Relaxed surfaces of La5Nd3O12 (I213)

Miller indices refer to the conventional cell with roughly a = 11.3 Å. A slab's termination, or an adsorbate's site, needn't be the most stable one. Unless it was free, the lattice is the bulk crystal's, which may come from another functional.

A (111) slab (40 La, 24 Nd and 96 O atoms), relaxed in r2SCAN with the first 74 atoms held:
160
Lattice="15.9598 0 0 7.9799 13.8216 0 0 0 27.5901" pbc="T T F"
O 7.697 0.081 11.281
O 12.041 6.625 11.281
O 4.202 7.116 11.281
O 13.84 3.71 11.423
O 21.786 10.131 11.423
O 12.253 13.802 11.423
O 15.748 6.933 11.54
O 18.042 10.172 11.54
O 14.09 10.539 11.54
Nd 9.737 1.289 11.951
Nd 4.228 4.744 11.951
Nd 9.975 7.788 11.951
La 17.955 7.799 11.959
La 13.737 8.194 11.959
La 16.188 11.65 11.959
La 16.01 4.578 12.125
La 11.92 11.489 12.125
La 19.95 11.576 12.125
La 7.98 4.607 12.207
Nd 2.233 1.015 12.339
La 5.985 1.415 12.331
Nd 13.965 1.426 12.339
La 11.742 4.476 12.331
La 6.213 7.931 12.331
Nd 7.742 11.381 12.339
O 16.17 2.214 12.717
O 9.792 12.533 12.717
O 21.918 12.897 12.717
O 18.138 5.485 12.911
O 11.641 9.193 12.911
O 18.101 12.965 12.911
O 11.76 2.045 12.956
O 3.871 2.615 12.956
O 8.309 9.162 12.956
O 8.099 2.403 13.255
O 6.012 5.606 13.255
O 9.829 5.812 13.255
O 14.123 8.071 14.336
O 17.868 8.195 14.336
O 15.888 11.376 14.336
O 15.676 4.688 14.539
O 20.021 11.232 14.539
O 12.182 11.723 14.539
O 5.826 0.916 14.681
O 12.253 4.588 14.681
O 5.86 8.318 14.681
O 2.082 0.958 14.798
O 14.09 1.324 14.798
O 7.768 11.54 14.798
La 16.188 2.435 15.217
Nd 17.717 5.896 15.209
Nd 12.207 9.352 15.209
La 9.975 12.407 15.217
Nd 17.955 12.395 15.209
La 21.717 12.801 15.217
La 11.92 2.275 15.383
La 3.99 2.361 15.383
La 8.03 9.185 15.383
La 15.96 9.214 15.464
Nd 7.742 2.166 15.597
Nd 10.212 5.622 15.597
Nd 5.985 6.033 15.597
La 13.965 6.022 15.589
La 19.722 9.083 15.589
La 14.193 12.538 15.589
O 9.792 3.318 15.975
O 5.958 3.682 15.975
O 8.19 6.821 15.975
O 18.101 3.751 16.169
O 19.74 6.652 16.213
O 11.851 7.222 16.213
O 10.158 10.092 16.169
O 16.289 13.769 16.213
O 19.621 13.8 16.169
O 15.99 2.238 7.947
O 9.903 12.676 7.947
O 21.986 12.729 7.947
O 4.054 2.119 8.21
O 12.097 2.451 8.21
O 7.788 9.251 8.21
O 7.803 2.337 8.394
O 10.034 5.589 8.394
O 13.81 5.593 8.428
O 6.102 5.895 8.394
O 20.171 9.164 8.428
O 13.898 12.887 8.428
La 0 0 8.693
La 9.997 3.208 8.736
La 5.76 3.56 8.736
La 8.183 7.053 8.736
Nd 12.312 0.195 8.83
Nd 1.992 3.061 8.83
Nd 9.635 10.566 8.83
La 7.924 0.055 8.936
La 11.95 6.835 8.936
La 4.066 6.932 8.936
La 14.197 3.325 8.969
La 21.942 10.632 8.969
La 11.741 13.686 8.969
Nd 15.668 6.738 9.227
Nd 18.25 10.2 9.227
Nd 13.961 10.705 9.227
O 17.724 7.891 9.431
O 13.931 8.349 9.431
O 16.224 11.404 9.431
O 10.105 0.84 9.672
O 3.655 4.651 9.672
O 10.18 8.331 9.672
O 16.35 4.603 9.757
O 11.771 11.182 9.757
O 19.758 11.858 9.757
O 14.006 0.996 10.032
O 1.839 1.194 10.032
O 8.094 11.632 10.032
O 6.135 3.47 11.076
O 9.887 3.579 11.076
O 7.917 6.773 11.076
O 16.071 7.012 16.501
O 13.997 10.219 16.501
O 17.811 10.412 16.501
O 15.866 2.185 17.563
O 22.094 12.647 17.563
O 9.92 12.81 17.563
O 4.136 1.995 17.75
O 12.164 2.585 17.75
O 7.639 9.242 17.75
O 13.755 5.541 17.911
O 20.244 9.141 17.911
O 13.881 12.961 17.911
O 7.724 2.346 18.089
O 10.066 5.517 18.089
O 6.149 5.959 18.089
La 9.989 3.11 18.367
La 5.678 3.616 18.367
La 8.272 7.096 18.367
Nd 12.205 0.114 18.524
Nd 1.976 3.194 18.524
Nd 9.758 10.513 18.524
La 19.791 6.857 18.57
La 12.002 7.075 18.57
La 16.086 13.712 18.57
La 14.284 3.27 18.792
Nd 15.759 6.785 18.773
Nd 18.164 10.255 18.773
Nd 13.956 10.603 18.773
La 21.945 10.735 18.792
La 11.65 13.638 18.792
La 0 0 18.889
O 10.081 0.914 19.119
O 3.731 4.634 19.119
O 17.772 7.962 19.12
O 10.127 8.273 19.119
O 13.969 8.271 19.12
O 16.138 11.41 19.12
O 16.203 4.605 19.292
O 11.846 11.309 19.292
O 19.83 11.73 19.292
O 1.944 1.142 19.596
O 13.999 1.113 19.596
O 7.997 11.567 19.596

A (110) slab (20 La, 12 Nd and 48 O atoms), relaxed in r2SCAN with the first 33 atoms held:
80
Lattice="9.7733 0 0 -3.2578 9.2144 0 0 0 30.116" pbc="T T F"
La 4.701 3.192 12.038
Nd -1.823 7.788 12.038
O 7.077 3.588 12.125
O 2.201 3.318 12.221
O -0.52 5.812 12.184
Nd 7.95 1.289 12.275
O -0.819 9.162 13.704
O 2.201 6.821 13.823
La 4.701 7.042 13.805
O -0.52 2.403 13.914
La -1.567 4.607 14.033
La 1.608 9.185 13.983
O 7.077 6.769 14.104
O 4.282 2.325 14.244
O 7.281 0.081 14.316
Nd 1.823 2.166 14.27
La -1.443 7.931 15.8
O 7.077 3.464 15.869
O 4.282 5.931 15.903
La 8.331 1.415 16.028
O -0.52 5.606 16.001
Nd 1.823 6.033 16.028
O 2.201 3.682 16.055
O 0.907 0.916 16.186
O 0.907 8.318 16.153
La 4.701 3.587 16.256
O 4.165 9.195 17.739
Nd 7.95 4.744 17.785
O -2.493 7.116 17.811
O 4.023 2.018 17.951
La 1.608 2.361 18.023
O -0.819 2.615 18.142
La 4.866 6.882 18.073
La 5.175 3.268 7.943
O 0.962 1.383 7.993
O 0.461 7.821 8.052
O 6.016 1.109 8.155
Nd 8.364 1.437 8.232
La 1.839 6.047 8.196
O 7.316 3.684 8.292
O 4.044 5.318 8.287
La -1.831 8.324 8.336
O 5.554 8.444 8.404
Nd 4.711 0.105 9.735
O 0.912 4.633 9.716
O 4.066 2.502 9.806
La 1.634 2.311 10.038
O 7.325 6.646 9.974
La 4.931 6.902 9.967
O 2.459 7.167 10.113
O 2.346 0.016 10.325
O 8.979 2.085 10.307
La -1.448 4.522 10.272
O 5.64 0.844 11.837
Nd 1.844 5.613 11.834
O 5.655 8.342 11.899
O 4.269 5.541 11.983
O 2.434 6.659 18.244
La 1.832 9.07 18.222
O 5.643 4.569 18.332
Nd 8.369 1.058 19.789
O -0.851 5.522 19.849
O 1.012 0.981 19.902
O 2.378 3.747 19.925
La -1.781 7.834 20.04
Nd 4.667 3.161 20.076
O 5.992 1.167 20.2
O 5.507 7.924 20.178
O 0.627 8.217 20.184
Nd 1.503 5.921 20.395
O 5.681 4.698 21.491
O 8.746 2.365 21.643
La 1.405 2.518 21.741
O 2.894 7.201 21.824
La 4.98 0.04 21.885
O 3.66 1.867 21.916
La -1.583 4.631 21.878
Nd 5.185 6.744 22.041
O -2.294 6.955 22.149
O 0.7 4.649 22.188

A (321) slab (40 La, 24 Nd and 96 O atoms), relaxed in r2SCAN with the first 55 atoms held:
160
Lattice="9.7733 0 0 -3.2578 24.379 0 0 0 27.6811" pbc="T T F"
O 4.023 21.891 11.836
O 8.911 3.714 11.868
La 5.073 15.921 12.017
La 8.206 9.577 12.103
Nd 1.435 3.223 12.193
La 1.608 21.756 12.16
O 7.423 15.501 12.33
O -0.819 21.591 12.386
Nd 4.693 19.642 12.588
Nd 5.081 1.099 12.677
O -0.52 7.456 12.712
La -1.443 13.297 12.685
O 7.54 1.094 12.838
O 0.907 13.777 12.891
O 2.738 1.404 12.978
O 4.282 7.491 13.05
Nd 1.823 7.349 13.126
O 2.395 19.678 13.175
O 2.439 5.067 13.317
O 4.282 11.441 13.437
Nd 1.823 11.578 13.521
La 4.866 5.18 13.573
O -0.52 11.166 13.635
O 0.765 17.12 13.637
La -1.649 17.468 13.592
O 5.697 17.747 13.621
O -2.696 23.662 13.65
La 4.701 23.26 13.697
O 2.201 23.439 13.829
O 7.281 5.393 13.852
La 7.958 3.097 14.107
O 4.165 15.126 14.104
O 5.459 2.893 14.196
O 7.077 9.099 14.212
O 2.201 9.366 14.316
O 5.653 21.013 14.282
O 0.561 2.937 14.479
La 4.701 9.341 14.537
Nd -1.823 21.539 14.545
La 1.815 15.187 14.623
O 7.281 13.184 14.852
O -0.863 19.387 14.884
La 8.331 7.214 15.033
La 1.69 0.871 15.119
La 4.866 13.049 15.176
Nd 1.435 18.896 15.209
O 0.907 6.795 15.346
O 2.439 12.885 15.402
Nd 7.95 10.935 15.604
La 1.815 4.59 15.701
Nd 5.081 16.771 15.693
O -0.52 23.128 15.728
O 4.165 5.071 15.907
O -2.234 16.766 15.855
O 2.738 17.076 15.994
O 1.393 22.587 8.109
O 0.877 8.185 8.167
La 1.278 20.469 8.153
O 3.798 2.123 8.298
O 2.61 13.884 8.415
O -0.854 19.785 8.363
O 3.758 20.135 8.512
La 1.413 2.132 8.634
O 9.167 2.762 8.57
Nd 4.714 14.316 8.643
La 8.445 8.087 8.661
O 3.949 6.103 8.937
O 5.82 12.425 8.861
La 5.06 0.204 9.036
La 1.641 6.138 9.102
La 4.923 18.404 9.178
Nd 7.925 12 9.36
O -0.688 6.232 9.514
O 6 16.174 9.468
O 4.083 24.197 9.453
Nd 4.53 3.897 9.578
Nd 1.848 9.684 9.698
La 4.919 22.088 9.658
O -0.63 10.072 9.797
O 4.12 9.736 9.948
O 2.28 3.94 10.055
O -2.651 22.417 10.089
O -0.897 13.788 10.23
Nd -1.458 16.132 10.218
O 0.836 16.174 10.262
La 1.615 13.976 10.418
Nd -1.498 20.321 10.41
La 8.122 1.853 10.452
O 1.039 20.165 10.481
O 5.67 2.143 10.636
La 4.725 7.517 10.632
O 7.09 8.045 10.594
O 5.93 19.759 10.592
O 0.782 1.391 10.677
O 2.13 7.714 10.782
O 4.136 14.073 10.829
La 4.616 11.659 11.038
O 3.838 17.761 11.137
O 0.904 23.846 11.099
O 2.13 11.557 11.153
O 5.655 5.326 11.26
O 7.114 11.646 11.409
O -1.141 18.087 11.362
La 1.393 18.065 11.49
Nd 7.958 5.819 11.553
La -1.484 23.824 11.602
Nd 1.851 23.088 16.087
O 4.26 23.144 16.057
O 5.649 11.034 16.207
O 7.521 2.717 16.43
O 2.376 20.775 16.4
Nd 5.105 2.882 16.524
O -0.733 9.078 16.503
O 2.701 2.458 16.586
La 4.912 20.929 16.63
O 4.207 8.461 16.653
La 1.68 8.711 16.733
O 0.566 14.973 16.664
La -1.828 14.582 16.795
O 5.404 14.74 16.801
O -2.489 21.137 16.939
O 7.365 6.558 17.138
O 5.54 18.624 17.075
O 0.587 0.382 17.225
La -1.746 18.759 17.193
O 5.344 0.663 17.326
Nd 1.429 12.699 17.437
O -0.956 12.285 17.461
O 0.743 18.561 17.622
La 7.94 0.667 17.672
La 4.95 6.302 17.698
O 2.496 10.734 17.714
O 0.988 4.532 18.042
La -1.415 22.983 18.003
Nd 4.711 10.252 18.138
La 1.882 16.39 18.076
O 5.738 4.155 18.317
La 8.082 4.348 18.341
O 0.878 22.468 18.422
Nd 1.388 2.17 18.519
Nd 8.312 8.082 18.566
O 2.58 14.206 18.615
La 1.808 20.388 18.591
O 0.773 8.089 18.782
O 3.993 20.324 18.871
O 8.977 2.302 19.008
O 7.254 14.273 19.003
Nd 4.877 14.475 18.968
O 6.894 9.859 19.05
O 3.391 6.744 19.18
O 3.968 16.668 19.165
O 5.297 12.23 19.275
Nd 5.259 18.516 19.324
O -2.338 18.58 19.318
O 2.553 0.389 19.412
La 7.512 12.032 19.43
O 3.707 23.957 19.416
La 4.904 0.08 19.509
O 8.738 6.112 19.739
La 1.325 6.151 19.706
